Relaxed structures from a DFT study of the reaction O-InMe2* + H2O → O-InMe(OH)* + CH4 (co-reactant's ligand exchange; following O-H* + InMe3 → O-InMe2* + CH4; the grafted In is bonded to one O and one OH of the surface) on hydroxylated bixbyite In2O3(111), with 3.4 bridging OH per nm²

They can include metastable forms and reference structures, such as a clean host or a free molecule. Learned potentials proposed many of the starting structures, and made any amorphous part.

A slab (CH15In49O79), relaxed in r2SCAN+rVV10 with the first 49 atoms held:
144
Lattice="14.3236 0 0 -7.1618 12.4046 0 0 0 27.5" pbc="T T F"
H 4.276 0.312 6.001
H 11.913 3.546 6
H 5.291 8.563 6
H 0.086 6.326 6.257
H -1.729 9.163 6.256
H 1.632 9.319 6.257
O 4.125 0.157 6.938
O 12.12 3.493 6.937
O 5.232 8.755 6.94
O -0.043 6.332 7.211
O 1.694 9.202 7.21
O -1.659 9.272 7.21
O 3.449 5.996 7.622
O -3.696 6.416 7.621
O 0.241 12.394 7.621
O 8.838 3.029 7.812
O 5.363 3.233 7.812
O 7.277 6.14 7.812
O 10.528 0.13 7.859
O 2.008 3.218 7.858
O 8.942 9.052 7.859
In -1.904 5.331 8.169
In 3.492 8.091 8.17
In -1.595 11.385 8.169
In 3.666 1.933 8.328
In 7.031 1.986 8.265
In 10.812 2.209 8.328
In 9.084 5.096 8.264
In 5.364 5.319 8.264
In 7 8.26 8.328
In -0.003 8.269 8.389
In 1.7 5.216 8.525
In -3.497 8.32 8.525
In 1.79 11.269 8.525
In 0.347 2.245 8.673
In -5.394 10.978 8.673
In 5.04 11.583 8.672
O 1.87 0.644 8.817
O 12.826 1.298 8.816
O 6.782 10.46 8.818
O -0.257 4.351 9.133
O 3.517 10.007 9.134
O -3.268 10.448 9.133
O 5.279 0.783 9.196
O 11.002 4.181 9.196
O 5.198 7.437 9.195
O -1.653 7.294 9.305
O 1.667 7.327 9.305
O -0.021 10.185 9.306
O 7.324 2.226 10.34
O 5.444 4.941 10.33
O 8.723 5.186 10.34
O 10.54 1.833 10.549
O 3.476 2.354 10.521
O 7.449 8.203 10.522
O 1.942 4.889 10.685
O -3.901 8.276 10.694
O 1.955 11.654 10.709
O 0.299 2.03 10.836
O -5.548 11.14 10.83
O 5.26 11.645 10.841
In 12.547 1.356 11.145
In 2.055 0.871 11.163
In 5.389 1.312 11.187
In 10.502 4.032 11.213
In 5.564 7.075 11.212
In 6.896 10.179 11.162
In 0.002 4.146 11.309
In -3.578 10.336 11.313
In 3.576 10.336 11.317
In 7.156 4.119 11.365
In 0.266 10.483 11.438
In 8.77 1.183 11.539
In 3.808 4.228 11.473
In 1.781 6.929 11.452
In 8.904 6.978 11.466
In -2.061 7.389 11.46
O -0.29 6.262 11.769
O 1.86 9.035 11.776
O -1.589 9.541 11.788
O -1.923 3.399 11.934
O -3.258 12.388 11.949
O 5.189 9.045 11.959
O 6.857 0.056 12.089
O 10.835 5.918 12.132
O 3.758 6.434 12.133
O 5.591 3.043 12.388
O 8.882 3.255 12.391
O 6.995 6.018 12.374
O 1.642 0.979 13.287
O 12.664 0.959 13.254
O 7.263 10.453 13.255
O 0.28 3.974 13.475
O 3.301 4.081 13.474
O 9.027 7.47 13.468
O -3.875 10.185 13.474
O 3.547 10.675 13.48
O 9.057 0.731 13.659
O 1.487 7.001 13.802
O -1.861 7.623 13.788
In 2.1 9.091 13.942
O 0.365 10.263 13.916
In -0.341 6.041 13.955
In -1.786 9.68 13.968
In -1.65 3.069 14.113
In 5.385 9.455 14.129
In -3.74 12.342 14.11
In 7.114 0.084 14.208
In 7.161 12.38 14.199
In 3.489 6.075 14.336
In 10.654 6.336 14.33
In 10.974 0.191 14.404
In 7.273 6.296 14.45
In 1.858 2.927 14.493
In 8.938 2.96 14.475
In 5.174 3.199 14.455
In 8.755 9.292 14.455
O -1.994 5.074 14.782
O 3.786 8.167 14.778
O -1.857 11.615 14.787
O 6.998 2.14 14.89
O 10.886 2.327 14.94
O 8.939 5.046 14.894
O 5.452 5.256 14.894
O 3.651 1.84 15.041
O 6.921 8.295 15.047
O -0.006 1.944 15.343
O 5.58 11.35 15.261
O -5.462 11.41 15.386
O 2.166 4.805 15.691
O -4.08 8.131 15.681
H -0.225 1.691 16.278
H -5.474 11.587 16.334
O 3.304 12.346 16.53
H 2.266 4.807 16.647
H -4.18 8.012 16.629
H 10.371 0.868 16.788
In 5.125 11.49 17.28
O 13.54 0.7 17.572
H 4.925 8.893 17.882
H 13.666 0.987 18.479
C 4.926 9.769 18.531
H 3.988 9.818 19.08
H 5.758 9.703 19.229

A slab (CH15In49O79), relaxed in r2SCAN+rVV10 with the first 49 atoms held:
144
Lattice="14.3236 0 0 -7.1618 12.4046 0 0 0 27.5" pbc="T T F"
H 4.276 0.312 6.001
H 11.913 3.546 6
H 5.291 8.563 6
H 0.086 6.326 6.257
H -1.729 9.163 6.256
H 1.632 9.319 6.257
O 4.125 0.157 6.938
O 12.12 3.493 6.937
O 5.232 8.755 6.94
O -0.043 6.332 7.211
O 1.694 9.202 7.21
O -1.659 9.272 7.21
O 3.449 5.996 7.622
O -3.696 6.416 7.621
O 0.241 12.394 7.621
O 8.838 3.029 7.812
O 5.363 3.233 7.812
O 7.277 6.14 7.812
O 10.528 0.13 7.859
O 2.008 3.218 7.858
O 8.942 9.052 7.859
In -1.904 5.331 8.169
In 3.492 8.091 8.17
In -1.595 11.385 8.169
In 3.666 1.933 8.328
In 7.031 1.986 8.265
In 10.812 2.209 8.328
In 9.084 5.096 8.264
In 5.364 5.319 8.264
In 7 8.26 8.328
In -0.003 8.269 8.389
In 1.7 5.216 8.525
In -3.497 8.32 8.525
In 1.79 11.269 8.525
In 0.347 2.245 8.673
In -5.394 10.978 8.673
In 5.04 11.583 8.672
O 1.87 0.644 8.817
O 12.826 1.298 8.816
O 6.782 10.46 8.818
O -0.257 4.351 9.133
O 3.517 10.007 9.134
O -3.268 10.448 9.133
O 5.279 0.783 9.196
O 11.002 4.181 9.196
O 5.198 7.437 9.195
O -1.653 7.294 9.305
O 1.667 7.327 9.305
O -0.021 10.185 9.306
O 7.323 2.231 10.34
O 5.445 4.94 10.332
O 8.723 5.186 10.34
O 10.538 1.835 10.544
O 3.475 2.354 10.525
O 7.451 8.205 10.523
O 1.943 4.89 10.685
O -3.901 8.276 10.693
O 1.956 11.652 10.708
O 0.298 2.03 10.836
O -5.551 11.139 10.833
O 5.261 11.644 10.839
In 12.546 1.354 11.137
In 2.051 0.871 11.168
In 5.386 1.313 11.186
In 10.501 4.036 11.211
In 5.564 7.077 11.214
In 6.894 10.18 11.171
In 0.003 4.148 11.307
In -3.579 10.335 11.312
In 3.579 10.327 11.312
In 7.158 4.12 11.37
In 0.267 10.481 11.439
In 8.768 1.185 11.528
In 3.809 4.229 11.475
In 1.78 6.93 11.454
In 8.904 6.979 11.465
In -2.06 7.389 11.459
O -0.291 6.262 11.77
O 1.86 9.033 11.776
O -1.59 9.538 11.788
O -1.925 3.399 11.93
O -3.263 12.389 11.949
O 5.196 9.043 11.967
O 6.854 0.056 12.082
O 10.836 5.92 12.131
O 3.758 6.434 12.133
O 5.596 3.04 12.393
O 8.889 3.258 12.396
O 6.996 6.018 12.375
O 12.65 0.961 13.245
O 1.632 0.978 13.296
O 7.25 10.466 13.273
O 0.284 3.974 13.47
O 3.306 4.083 13.477
O 9.026 7.468 13.467
O -3.876 10.181 13.471
O 3.552 10.668 13.462
O 9.054 0.748 13.644
O 1.485 7.005 13.804
O -1.86 7.62 13.795
In 2.101 9.098 13.947
O 0.365 10.269 13.904
In -0.34 6.036 13.956
In -1.787 9.678 13.967
In -1.651 3.059 14.097
In -3.744 12.341 14.107
In 7.112 0.082 14.198
In 5.38 9.468 14.151
In 7.144 12.39 14.214
In 3.491 6.079 14.338
In 10.654 6.336 14.33
In 10.955 0.177 14.386
In 1.86 2.933 14.497
In 8.952 2.953 14.481
In 5.179 3.197 14.46
In 7.276 6.294 14.45
In 8.752 9.291 14.453
O -1.999 5.06 14.768
O 3.785 8.169 14.779
O -1.859 11.614 14.783
O 7.007 2.132 14.902
O 8.945 5.04 14.893
O 5.456 5.254 14.894
O 3.652 1.839 15.038
O 10.901 2.293 14.998
O 6.921 8.295 15.043
O -0.01 1.945 15.344
O 5.551 11.388 15.288
O -5.457 11.405 15.391
O 2.166 4.808 15.688
O -4.087 8.129 15.684
H -0.398 1.788 16.249
H -5.39 11.543 16.342
O 3.059 12.003 16.386
H 2.238 4.823 16.646
H -4.195 8.001 16.631
H 9.716 0.314 16.787
H 12.01 1.8 16.958
In 4.998 11.709 17.287
O 12.714 1.283 17.38
H 4.71 9.267 18.327
H 6.338 9.851 18.709
C 5.284 10.121 18.68
H 4.953 10.408 19.675

A slab (CH15In49O79), relaxed in r2SCAN+rVV10 with the first 49 atoms held:
144
Lattice="14.3236 0 0 -7.1618 12.4046 0 0 0 27.5" pbc="T T F"
H 4.276 0.312 6.001
H 11.913 3.546 6
H 5.291 8.563 6
H 0.086 6.326 6.257
H -1.729 9.163 6.256
H 1.632 9.319 6.257
O 4.125 0.157 6.938
O 12.12 3.493 6.937
O 5.232 8.755 6.94
O -0.043 6.332 7.211
O 1.694 9.202 7.21
O -1.659 9.272 7.21
O 3.449 5.996 7.622
O -3.696 6.416 7.621
O 0.241 12.394 7.621
O 8.838 3.029 7.812
O 5.363 3.233 7.812
O 7.277 6.14 7.812
O 10.528 0.13 7.859
O 2.008 3.218 7.858
O 8.942 9.052 7.859
In -1.904 5.331 8.169
In 3.492 8.091 8.17
In -1.595 11.385 8.169
In 3.666 1.933 8.328
In 7.031 1.986 8.265
In 10.812 2.209 8.328
In 9.084 5.096 8.264
In 5.364 5.319 8.264
In 7 8.26 8.328
In -0.003 8.269 8.389
In 1.7 5.216 8.525
In -3.497 8.32 8.525
In 1.79 11.269 8.525
In 0.347 2.245 8.673
In -5.394 10.978 8.673
In 5.04 11.583 8.672
O 1.87 0.644 8.817
O 12.826 1.298 8.816
O 6.782 10.46 8.818
O -0.257 4.351 9.133
O 3.517 10.007 9.134
O -3.268 10.448 9.133
O 5.279 0.783 9.196
O 11.002 4.181 9.196
O 5.198 7.437 9.195
O -1.653 7.294 9.305
O 1.667 7.327 9.305
O -0.021 10.185 9.306
O 7.324 2.226 10.34
O 5.444 4.941 10.33
O 8.723 5.186 10.34
O 10.539 1.833 10.549
O 3.476 2.354 10.521
O 7.45 8.203 10.521
O 1.942 4.889 10.685
O -3.901 8.276 10.694
O 1.955 11.654 10.709
O 0.299 2.03 10.836
O -5.548 11.14 10.83
O 5.26 11.645 10.841
In 12.547 1.356 11.145
In 2.055 0.871 11.163
In 5.389 1.312 11.186
In 10.501 4.032 11.213
In 5.564 7.075 11.211
In 6.896 10.178 11.161
In 0.002 4.146 11.309
In -3.578 10.336 11.313
In 3.576 10.336 11.317
In 7.156 4.118 11.365
In 0.265 10.483 11.438
In 8.77 1.183 11.539
In 3.809 4.228 11.473
In 1.78 6.929 11.452
In 8.905 6.978 11.466
In -2.061 7.389 11.46
O -0.29 6.261 11.77
O 1.86 9.034 11.775
O -1.589 9.54 11.789
O -1.923 3.399 11.934
O -3.258 12.388 11.949
O 5.189 9.045 11.958
O 6.857 0.056 12.089
O 10.835 5.918 12.132
O 3.757 6.434 12.132
O 5.591 3.043 12.387
O 8.881 3.255 12.391
O 6.994 6.018 12.374
O 1.642 0.978 13.287
O 12.664 0.959 13.254
O 7.263 10.452 13.254
O 0.28 3.974 13.475
O 3.301 4.081 13.474
O 9.027 7.469 13.467
O -3.875 10.185 13.475
O 3.546 10.675 13.479
O 9.057 0.732 13.659
O 1.487 7.001 13.802
O -1.862 7.623 13.789
In 2.1 9.091 13.941
O 0.365 10.263 13.916
In -0.341 6.04 13.956
In -1.786 9.68 13.968
In -1.65 3.069 14.113
In 5.385 9.454 14.128
In -3.74 12.342 14.11
In 7.114 0.084 14.208
In 7.161 12.378 14.2
In 3.488 6.075 14.336
In 10.653 6.336 14.33
In 10.974 0.191 14.403
In 7.273 6.296 14.45
In 1.858 2.928 14.492
In 8.938 2.96 14.475
In 5.174 3.199 14.455
In 8.755 9.291 14.455
O -1.994 5.074 14.781
O 3.786 8.167 14.777
O -1.857 11.615 14.786
O 6.998 2.14 14.89
O 10.886 2.328 14.939
O 8.939 5.046 14.895
O 5.452 5.256 14.895
O 3.651 1.841 15.04
O 6.92 8.295 15.047
O -0.006 1.943 15.343
O 5.579 11.347 15.259
O -5.464 11.41 15.386
O 2.165 4.805 15.69
O -4.081 8.132 15.681
H -0.221 1.689 16.278
H -5.48 11.588 16.333
O 3.308 12.351 16.53
H 2.265 4.807 16.646
H -4.187 8.01 16.629
H 10.381 0.874 16.785
In 5.125 11.484 17.278
O 13.555 0.682 17.572
H 4.895 8.891 17.884
H 13.686 0.962 18.481
C 4.897 9.768 18.53
H 3.953 9.83 19.067
H 5.719 9.696 19.24

A slab (CH15In49O79), relaxed in r2SCAN+rVV10 with the first 49 atoms held:
144
Lattice="14.3236 0 0 -7.1618 12.4046 0 0 0 27.5" pbc="T T F"
H 4.276 0.312 6.001
H 11.913 3.546 6
H 5.291 8.563 6
H 0.086 6.326 6.257
H -1.729 9.163 6.256
H 1.632 9.319 6.257
O 4.125 0.157 6.938
O 12.12 3.493 6.937
O 5.232 8.755 6.94
O -0.043 6.332 7.211
O 1.694 9.202 7.21
O -1.659 9.272 7.21
O 3.449 5.996 7.622
O -3.696 6.416 7.621
O 0.241 12.394 7.621
O 8.838 3.029 7.812
O 5.363 3.233 7.812
O 7.277 6.14 7.812
O 10.528 0.13 7.859
O 2.008 3.218 7.858
O 8.942 9.052 7.859
In -1.904 5.331 8.169
In 3.492 8.091 8.17
In -1.595 11.385 8.169
In 3.666 1.933 8.328
In 7.031 1.986 8.265
In 10.812 2.209 8.328
In 9.084 5.096 8.264
In 5.364 5.319 8.264
In 7 8.26 8.328
In -0.003 8.269 8.389
In 1.7 5.216 8.525
In -3.497 8.32 8.525
In 1.79 11.269 8.525
In 0.347 2.245 8.673
In -5.394 10.978 8.673
In 5.04 11.583 8.672
O 1.87 0.644 8.817
O 12.826 1.298 8.816
O 6.782 10.46 8.818
O -0.257 4.351 9.133
O 3.517 10.007 9.134
O -3.268 10.448 9.133
O 5.279 0.783 9.196
O 11.002 4.181 9.196
O 5.198 7.437 9.195
O -1.653 7.294 9.305
O 1.667 7.327 9.305
O -0.021 10.185 9.306
O 7.324 2.226 10.34
O 5.444 4.941 10.33
O 8.723 5.186 10.34
O 10.54 1.833 10.549
O 3.477 2.354 10.521
O 7.449 8.203 10.522
O 1.942 4.889 10.685
O -3.901 8.276 10.694
O 1.955 11.654 10.709
O 0.299 2.03 10.836
O -5.548 11.14 10.83
O 5.26 11.645 10.841
In 12.547 1.355 11.145
In 2.056 0.871 11.163
In 5.389 1.311 11.187
In 10.502 4.032 11.213
In 5.564 7.075 11.212
In 6.896 10.179 11.161
In 0.002 4.146 11.309
In -3.578 10.336 11.313
In 3.576 10.336 11.317
In 7.157 4.119 11.365
In 0.265 10.483 11.439
In 8.77 1.183 11.539
In 3.809 4.228 11.473
In 1.78 6.929 11.452
In 8.904 6.978 11.466
In -2.061 7.389 11.46
O -0.29 6.262 11.77
O 1.86 9.034 11.775
O -1.59 9.54 11.789
O -1.923 3.398 11.934
O -3.257 12.388 11.949
O 5.189 9.045 11.959
O 6.858 0.056 12.089
O 10.836 5.918 12.132
O 3.758 6.434 12.132
O 5.591 3.043 12.387
O 8.882 3.255 12.391
O 6.995 6.018 12.375
O 1.642 0.979 13.286
O 12.665 0.958 13.255
O 7.264 10.451 13.254
O 0.28 3.974 13.475
O 3.302 4.081 13.473
O 9.027 7.469 13.467
O -3.876 10.186 13.475
O 3.546 10.675 13.479
O 9.057 0.732 13.66
O 1.486 7.001 13.802
O -1.861 7.623 13.789
In 2.1 9.091 13.941
O 0.365 10.263 13.915
In -0.341 6.04 13.956
In -1.787 9.68 13.969
In -1.649 3.069 14.113
In 5.386 9.454 14.128
In -3.74 12.343 14.11
In 7.114 0.084 14.208
In 7.162 12.378 14.2
In 3.488 6.075 14.336
In 10.654 6.336 14.33
In 10.975 0.191 14.404
In 1.858 2.928 14.492
In 8.938 2.959 14.475
In 5.175 3.199 14.455
In 7.274 6.295 14.45
In 8.754 9.291 14.455
O -1.994 5.074 14.781
O 3.786 8.166 14.777
O -1.857 11.615 14.787
O 6.998 2.14 14.889
O 10.887 2.328 14.939
O 8.94 5.046 14.894
O 5.452 5.256 14.894
O 3.651 1.841 15.04
O 6.921 8.294 15.048
O -0.005 1.944 15.343
O 5.579 11.345 15.26
O -5.465 11.411 15.386
O 2.166 4.804 15.691
O -4.08 8.132 15.681
H -0.216 1.687 16.278
H -5.488 11.593 16.333
O 3.313 12.356 16.532
H 2.267 4.806 16.646
H -4.184 8.012 16.629
H 10.387 0.88 16.785
In 5.13 11.484 17.278
O 13.571 0.674 17.57
H 5.051 8.893 17.94
H 13.711 0.949 18.479
C 4.901 9.783 18.55
H 3.894 9.775 18.964
H 5.63 9.8 19.358
